Relaxed structures: W(110) on TaN(110) (rock salt structure)

The metal film is strained to fit the substrate, and the learned potential PET-MAD placed it. DFT then relaxed the substrate's upper half and the film's two nearest planes, with the rest of the film rigid.

The substrate's slab alone (18 N and 18 Ta atoms), relaxed in r2SCAN+rVV10:
36
Lattice="3.1021 4.387 0 -6.2042 4.387 0 0 0 27.7236" pbc="T T F"
N -3.102 2.274 5.5
N 0 2.274 5.5
N -3.102 6.661 5.5
Ta 0 0.008 5.679
Ta -3.102 4.395 5.679
Ta 0 4.395 5.679
Ta -1.551 2.477 6.866
Ta 1.551 2.477 6.866
Ta -1.551 6.864 6.866
N -4.653 4.756 7.075
N -1.551 4.756 7.075
N 1.551 4.756 7.075
Ta 0 0 8.581
N -3.102 2.193 8.581
N 0 2.193 8.581
Ta -3.102 4.387 8.581
Ta 0 4.387 8.581
N -3.102 6.58 8.581
Ta 1.593 2.442 10.068
Ta -1.611 2.493 10.051
N -4.686 4.662 10.146
N -1.495 4.682 10.149
N 1.534 4.667 10.088
Ta -1.544 6.859 10.062
N -3.031 2.308 11.627
N -0.021 2.326 11.594
N -3.124 6.639 11.632
Ta -0.111 0.141 11.815
Ta -3.062 4.478 11.818
Ta 0.112 4.507 11.861
N -1.54 4.577 13.047
Ta -1.509 6.835 12.96
Ta -1.505 2.059 13.147
Ta 1.498 2.53 13.092
N -4.65 4.532 13.093
N 1.562 4.489 13.562

The substrate's slab alone (18 N and 18 Ta atoms), relaxed in r2SCAN+rVV10:
36
Lattice="3.1021 4.387 0 -6.2042 4.387 0 0 0 27.7236" pbc="T T F"
N -3.102 2.274 5.5
N 0 2.274 5.5
N -3.102 6.661 5.5
Ta 0 0.008 5.679
Ta -3.102 4.395 5.679
Ta 0 4.395 5.679
Ta -1.551 2.477 6.866
Ta 1.551 2.477 6.866
Ta -1.551 6.864 6.866
N -4.653 4.756 7.075
N -1.551 4.756 7.075
N 1.551 4.756 7.075
Ta 0 0 8.581
N -3.102 2.193 8.581
N 0 2.193 8.581
Ta -3.102 4.387 8.581
Ta 0 4.387 8.581
N -3.102 6.58 8.581
Ta -1.548 2.455 10.079
Ta 1.554 2.455 10.079
N -4.656 4.665 10.104
N -1.553 4.665 10.104
N 1.549 4.665 10.104
Ta -1.548 6.842 10.079
N 0 2.109 11.581
N -3.102 6.496 11.581
N 0 6.496 11.581
Ta -3.108 4.388 11.813
Ta -0.006 4.388 11.813
Ta 3.096 4.388 11.813
Ta -1.552 2.447 12.992
Ta 1.55 2.447 12.992
Ta -1.552 6.834 12.992
N -4.657 4.588 13.179
N -1.554 4.588 13.179
N 1.548 4.588 13.18

The strained film alone (24 W atoms), relaxed in r2SCAN+rVV10:
24
Lattice="3.1021 4.387 0 -6.2042 4.387 0 0 0 27.7236" pbc="T T F"
W -1.166 0.979 15.495
W 0.385 3.173 15.495
W -2.2 3.904 15.495
W -4.785 4.635 15.495
W -0.649 6.098 15.495
W -3.234 6.829 15.495
W 0.902 1.715 17.694
W -1.684 2.446 17.694
W -4.269 3.178 17.694
W 2.453 3.909 17.694
W -0.133 4.64 17.694
W -2.718 5.371 17.694
W -1.168 0.984 19.955
W 0.383 3.178 19.955
W -2.202 3.909 19.955
W -4.787 4.64 19.955
W -0.651 6.102 19.955
W -3.236 6.834 19.955
W 0.9 1.715 22.191
W -1.685 2.446 22.191
W -4.27 3.178 22.191
W 2.451 3.909 22.191
W -0.134 4.64 22.191
W -2.719 5.371 22.191
